Relaxed point defects in LiSbTe2 (R-3m)

Each is one defect in a periodic cell, named by the atoms that it adds and removes. Nearby atoms may have rearranged, and its site needn't be the most stable one. Unless it was free, the lattice is the bulk crystal's, which may come from another functional.

One Te vacancy (Li16Sb16Te31), relaxed in r2SCAN+rVV10:
63
Lattice="8.5977 -4.9639 -7.0215 0 9.9277 -7.0215 17.1953 9.9277 -7.0215" pbc="T T T"
Te 21.543 12.467 -19.278
Sb 21.549 10.058 -17.559
Sb 19.434 13.665 -17.528
Te 12.901 7.457 -15.724
Te 17.195 7.461 -15.711
Te 21.49 7.457 -15.724
Te 15.046 11.193 -15.734
Te 19.345 11.193 -15.734
Te 17.195 14.95 -15.708
Li 19.485 16.026 -14.158
Li 12.858 5.042 -14.052
Li 21.532 5.042 -14.052
Li 17.195 5.011 -14.016
Li 15.013 8.702 -14.021
Li 19.377 8.702 -14.021
Li 12.861 12.379 -14.027
Li 17.195 12.403 -14.036
Te 17.195 17.387 -12.367
Te 12.848 2.54 -12.256
Te 10.717 6.205 -12.32
Te 15.039 6.199 -12.315
Te 19.352 6.199 -12.315
Te 8.598 9.851 -12.258
Te 12.885 9.95 -12.326
Te 17.195 9.962 -12.338
Te 21.505 9.95 -12.326
Te 15.036 13.691 -12.329
Sb 12.842 0.13 -10.537
Sb 17.195 0.055 -10.533
Sb 14.957 3.737 -10.506
Sb 4.343 7.399 -10.506
Sb 12.852 7.399 -10.506
Sb 17.195 7.399 -10.497
Sb 8.598 7.55 -10.539
Sb 15.023 11.127 -10.547
Sb 19.368 11.127 -10.547
Sb 6.4 11.253 -10.461
Sb 10.795 11.253 -10.461
Sb 17.195 14.792 -10.513
Sb 6.937 3.84 -10.411
Sb 10.258 3.84 -10.411
Te 8.598 -2.466 -8.728
Te 6.497 1.282 -8.715
Te 10.698 1.282 -8.715
Te 4.381 4.978 -8.718
Te 12.814 4.978 -8.718
Te 2.156 8.705 -8.717
Te 6.452 8.68 -8.698
Te 10.743 8.68 -8.698
Te 15.039 8.705 -8.717
Li 14.906 6.099 -7.137
Li 17.195 9.875 -7.051
Li 6.526 -1.208 -7.008
Li 10.669 -1.208 -7.008
Li 4.334 2.451 -7.006
Li 8.598 2.487 -6.908
Li 6.258 6.386 -6.807
Li 10.937 6.386 -6.807
Te 6.478 -3.723 -5.299
Te 6.474 3.719 -5.329
Te 10.721 3.719 -5.329
Te 2.159 3.763 -5.308
Te 8.598 7.424 -5.315
